Relaxed surfaces of Cu10Se3I32Li12Ag12 (P2)

Miller indices refer to the conventional cell with roughly a = 13.0 Å, b = 5.9 Å, c = 29.1 Å, beta = 84.7°. A slab's termination, or an adsorbate's site, needn't be the most stable one. Unless it was free, the lattice is the bulk crystal's, which may come from another functional.

A (001) slab (12 Ag, 10 Cu, 32 I, 12 Li and 3 Se atoms, net moment 0.7 μB), relaxed in r2SCAN+rVV10 with the first 41 atoms held:
69
Lattice="6.0657 0 0 0 12.9852 0 0 0 39.8283" pbc="T T F"
Li 0.097 -0.001 11.901
I 4.552 2.163 12.073
I 4.799 6.498 12.149
I 4.547 10.827 12.058
Li 0.238 4.233 12.269
Li 0.243 8.765 12.257
I 1.445 0.002 14.163
Cu 3.282 1.817 14.383
I 2.018 4.248 14.358
Cu 3.461 6.497 14.399
I 2.015 8.743 14.354
Cu 3.284 11.174 14.372
Se 4.417 1.187 16.317
Cu 0.601 5.117 16.315
Se 4.85 6.493 16.314
Cu 0.601 7.868 16.312
Se 4.417 11.798 16.31
Cu 3.461 6.488 18.228
Cu 3.282 11.168 18.244
Cu 3.284 1.811 18.255
I 2.015 4.242 18.273
I 2.018 8.738 18.269
I 1.445 12.983 18.464
Li 0.243 4.22 20.37
Li 0.238 8.752 20.358
I 4.799 6.487 20.478
I 4.547 2.158 20.569
I 4.552 10.822 20.554
Li 0.097 0.001 20.726
I 1.674 4.324 22.699
I 1.656 8.652 22.694
Li 3.301 6.494 22.85
I 1.587 0.01 22.973
Li 3.241 10.84 23.001
Li 3.276 2.146 23.057
Ag 5.719 4.442 24.527
Ag 5.69 8.563 24.513
Cu 5.713 0 24.558
I 4.611 2.076 25.406
I 4.161 6.494 25.427
I 4.549 10.923 25.354
I 4.497 2.086 7.195
I 4.334 6.493 7.22
I 4.501 10.908 7.184
Cu 5.601 0.004 8.034
Ag 5.708 4.336 8.198
Ag 5.704 8.655 8.189
I 1.503 0.003 9.603
Li 3.242 2.113 9.599
Li 3.238 10.878 9.583
Li 3.341 6.494 9.744
I 1.705 4.328 9.966
I 1.705 8.662 9.954
I 0.363 12.938 28.594
I 0.374 6.44 28.784
I 3.317 3.304 28.905
I 3.327 9.588 28.872
Ag 4.891 1.482 30.502
Ag 4.891 11.399 30.494
Ag 1.824 1.465 30.578
Ag 1.832 11.411 30.561
Ag 4.881 4.946 30.71
Ag 4.881 7.953 30.694
Ag 1.85 4.955 30.787
Ag 1.858 7.949 30.762
I 0.306 3.133 32.413
I 0.311 9.755 32.404
I 3.397 12.928 32.453
I 3.401 6.458 32.688

A (001) slab (12 Ag, 10 Cu, 32 I, 12 Li and 3 Se atoms, net moment 0.9 μB), relaxed in r2SCAN with the first 43 atoms held:
69
Lattice="6.0657 0 0 0 12.9852 0 0 0 39.8281" pbc="T T F"
Li 0.095 0.001 11.887
I 4.558 2.167 12.066
I 4.803 6.5 12.139
I 4.553 10.826 12.051
Li 0.247 8.763 12.245
Li 0.243 4.237 12.258
I 1.447 0.003 14.142
I 2.015 8.742 14.347
Cu 3.282 1.819 14.375
I 2.018 4.251 14.351
Cu 3.471 6.498 14.393
Cu 3.283 11.174 14.364
Se 4.405 1.186 16.316
Cu 0.605 5.115 16.315
Se 4.855 6.493 16.313
Cu 0.605 7.87 16.311
Se 4.405 11.8 16.309
Cu 3.471 6.487 18.232
Cu 3.283 1.811 18.261
I 2.015 4.243 18.278
I 2.018 8.734 18.274
Cu 3.282 11.167 18.251
I 1.447 12.982 18.483
Li 0.247 4.222 20.38
Li 0.243 8.748 20.368
I 4.803 6.486 20.487
I 4.553 2.16 20.575
I 4.558 10.818 20.559
Li 0.095 -0.001 20.739
I 1.679 4.323 22.706
I 1.662 8.651 22.699
Li 3.301 6.492 22.855
I 1.587 0.009 22.982
Li 3.239 10.841 22.998
Li 3.273 2.143 23.053
Ag 5.727 4.437 24.54
Ag 5.697 8.567 24.521
Cu 5.71 0 24.564
I 4.601 2.075 25.402
I 4.167 6.494 25.425
I 4.541 10.922 25.35
I 3.123 9.261 28.66
I 0.11 12.721 28.677
I 4.502 2.085 7.111
I 4.347 6.493 7.128
I 4.505 10.912 7.099
Cu 5.619 0.004 7.949
Ag 5.747 4.336 8.08
Ag 5.742 8.658 8.071
Li 3.26 2.117 9.545
Li 3.256 10.876 9.529
I 1.498 0.004 9.555
Li 3.359 6.496 9.677
I 1.7 4.33 9.912
I 1.7 8.662 9.899
I 0.139 6.056 28.945
I 3.089 2.996 29
Ag 4.741 10.886 30.417
Ag 1.714 11.085 30.448
Ag 4.716 7.866 30.649
Ag 1.655 1.119 30.698
Ag 4.77 1.371 30.67
Ag 1.759 7.676 30.708
Ag 4.742 4.43 30.892
Ag 1.699 4.663 30.953
I 0.265 9.474 32.416
I 3.329 12.52 32.406
I 0.271 2.801 32.658
I 3.345 6.25 32.679

A (001) slab (12 Ag, 10 Cu, 32 I, 12 Li and 3 Se atoms, net moment 0.9 μB), relaxed in r2SCAN with the first 35 atoms held:
69
Lattice="6.0657 0 0 0 12.9852 0 0 0 39.8281" pbc="T T F"
I 4.505 10.912 5.849
I 4.502 2.085 5.861
I 4.347 6.493 5.878
Cu 5.619 0.004 6.699
Ag 5.747 4.336 6.83
Ag 5.742 8.658 6.821
I 1.498 0.004 8.305
Li 3.26 2.117 8.295
Li 3.256 10.876 8.279
Li 3.359 6.496 8.427
I 1.7 8.662 8.649
I 1.7 4.33 8.662
Li 0.095 0.001 10.637
I 4.558 2.167 10.816
I 4.553 10.826 10.801
I 4.803 6.5 10.889
Li 0.243 4.237 11.008
Li 0.247 8.763 10.995
I 1.447 0.003 12.892
Cu 3.282 1.819 13.125
I 2.018 4.251 13.101
Cu 3.471 6.498 13.143
I 2.015 8.742 13.097
Cu 3.283 11.174 13.114
Se 4.405 1.186 15.066
Cu 0.605 5.115 15.065
Se 4.855 6.493 15.063
Cu 0.605 7.87 15.061
Se 4.405 11.8 15.059
Cu 3.283 1.811 17.011
I 2.015 4.243 17.028
Cu 3.471 6.487 16.982
I 2.018 8.734 17.024
Cu 3.282 11.167 17.001
I 1.447 12.982 17.233
Li 0.247 4.22 19.16
Li 0.245 8.755 19.153
I 4.788 6.488 19.265
I 4.533 2.148 19.361
I 4.534 10.829 19.353
Li 0.109 12.981 19.514
I 1.679 4.315 21.513
I 1.677 8.659 21.506
Li 3.328 6.488 21.701
I 1.51 12.979 21.847
Li 3.258 2.112 21.885
Li 3.257 10.861 21.874
Ag 5.726 8.625 23.345
Ag 5.729 4.352 23.355
Cu 5.644 12.975 23.465
I 4.527 2.068 24.307
I 4.274 6.49 24.263
I 4.513 10.902 24.301
I 2.92 3.136 28.146
I 2.925 9.552 28.119
I 5.965 12.845 28.079
I 5.98 6.334 28.168
Ag 4.54 11.107 29.94
Ag 1.496 11.315 29.947
Ag 1.49 1.367 29.968
Ag 4.542 1.578 29.959
Ag 4.532 4.624 30.035
Ag 1.513 7.86 30.033
Ag 4.53 8.061 30.014
Ag 1.507 4.828 30.057
I 0.069 9.618 31.847
I 3.11 12.828 31.814
I 0.067 3.067 31.87
I 3.117 6.353 31.909

A (001) slab with CO added as an adsorbate (12 Ag, 1 C, 10 Cu, 32 I, 12 Li, 1 O and 3 Se atoms, net moment 1.1 μB), relaxed in r2SCAN with the first 34 atoms held:
71
Lattice="6.0657 0 0 0 12.9852 0 0 0 39.8281" pbc="T T F"
I 0.271 2.801 5.92
I 3.345 6.25 5.899
I 0.265 9.474 6.163
I 3.329 12.52 6.172
Ag 1.699 4.663 7.625
Ag 4.742 4.43 7.686
Ag 1.655 1.119 7.881
Ag 4.77 1.371 7.908
Ag 1.759 7.676 7.87
Ag 4.716 7.866 7.929
Ag 1.714 11.085 8.13
Ag 4.741 10.886 8.161
I 3.089 2.996 9.579
I 0.139 6.056 9.633
I 3.123 9.261 9.918
I 0.11 12.721 9.901
I 4.601 2.075 13.176
I 4.167 6.494 13.153
I 4.541 10.922 13.228
Cu 5.71 0 14.014
Ag 5.727 4.437 14.038
Ag 5.697 8.567 14.057
Li 3.273 2.143 15.525
I 1.587 0.009 15.596
Li 3.239 10.841 15.58
Li 3.301 6.492 15.723
I 1.679 4.323 15.872
I 1.662 8.651 15.879
Li 0.095 -0.001 17.84
I 4.553 2.16 18.003
I 4.558 10.818 18.019
I 4.803 6.486 18.091
Li 0.247 4.222 18.198
Li 0.243 8.748 18.21
I 1.456 -0.001 20.108
I 2.024 4.253 20.336
I 2.027 8.728 20.34
Cu 3.288 1.822 20.352
Cu 3.513 6.488 20.389
Cu 3.287 11.16 20.361
Se 4.387 1.189 22.316
Cu 0.64 5.124 22.325
Se 4.877 6.492 22.324
Cu 0.64 7.86 22.329
Se 4.388 11.801 22.32
Cu 3.294 1.828 24.277
I 2.037 4.263 24.306
Cu 3.533 6.496 24.274
I 2.037 8.731 24.308
Cu 3.293 11.166 24.281
I 1.466 0.005 24.566
Li 0.294 4.236 26.465
Li 0.294 8.767 26.467
I 4.555 2.173 26.618
I 4.829 6.502 26.562
I 4.555 10.83 26.621
Li 0.098 0.009 26.831
I 1.739 4.321 28.817
I 1.741 8.692 28.819
Li 3.381 6.506 29.023
Li 3.257 2.046 29.114
Li 3.257 10.968 29.118
I 1.421 0.015 29.199
Ag 5.758 4.315 30.629
Ag 5.759 8.692 30.63
I 4.529 2.029 31.532
I 4.535 10.982 31.531
Cu 0.152 0.016 31.552
I 4.397 6.504 31.564
C 1.277 0.018 32.981
O 1.906 0.013 33.924

A (001) slab (12 Ag, 10 Cu, 32 I, 12 Li and 3 Se atoms, net moment 1 μB), relaxed in r2SCAN with the first 34 atoms held:
69
Lattice="6.0657 0 0 0 12.9852 0 0 0 39.8281" pbc="T T F"
I 0.271 2.801 5.92
I 3.345 6.25 5.899
I 0.265 9.474 6.163
I 3.329 12.52 6.172
Ag 1.699 4.663 7.625
Ag 4.742 4.43 7.686
Ag 1.655 1.119 7.881
Ag 4.77 1.371 7.908
Ag 1.759 7.676 7.87
Ag 4.716 7.866 7.929
Ag 1.714 11.085 8.13
Ag 4.741 10.886 8.161
I 3.089 2.996 9.579
I 0.139 6.056 9.633
I 3.123 9.261 9.918
I 0.11 12.721 9.901
I 4.601 2.075 13.176
I 4.167 6.494 13.153
I 4.541 10.922 13.228
Cu 5.71 0 14.014
Ag 5.727 4.437 14.038
Ag 5.697 8.567 14.057
Li 3.273 2.143 15.525
I 1.587 0.009 15.596
Li 3.239 10.841 15.58
Li 3.301 6.492 15.723
I 1.679 4.323 15.872
I 1.662 8.651 15.879
Li 0.095 -0.001 17.84
I 4.553 2.16 18.003
I 4.558 10.818 18.019
I 4.803 6.486 18.091
Li 0.247 4.222 18.198
Li 0.243 8.748 18.21
I 1.455 0.002 20.109
I 2.023 4.254 20.332
I 2.029 8.732 20.337
Cu 3.287 1.825 20.353
Cu 3.511 6.492 20.385
Cu 3.289 11.167 20.359
Se 4.385 1.198 22.317
Cu 0.633 5.126 22.315
Se 4.872 6.496 22.321
Cu 0.636 7.863 22.318
Se 4.385 11.809 22.32
Cu 3.29 1.833 24.279
I 2.029 4.265 24.299
Cu 3.513 6.503 24.259
I 2.026 8.741 24.299
Cu 3.286 11.176 24.281
I 1.456 0.012 24.547
Li 0.263 4.236 26.43
Li 0.262 8.771 26.431
I 4.806 6.504 26.549
I 4.54 2.169 26.632
I 4.54 10.839 26.632
Li 0.104 0.013 26.813
I 1.698 4.34 28.783
I 1.699 8.675 28.786
Li 3.358 6.507 29.001
I 1.499 0.011 29.147
Li 3.254 2.127 29.157
Li 3.263 10.884 29.162
Ag 5.739 4.339 30.608
Ag 5.741 8.667 30.613
Cu 5.63 0.019 30.764
I 4.494 2.094 31.592
I 4.341 6.503 31.553
I 4.511 10.921 31.597
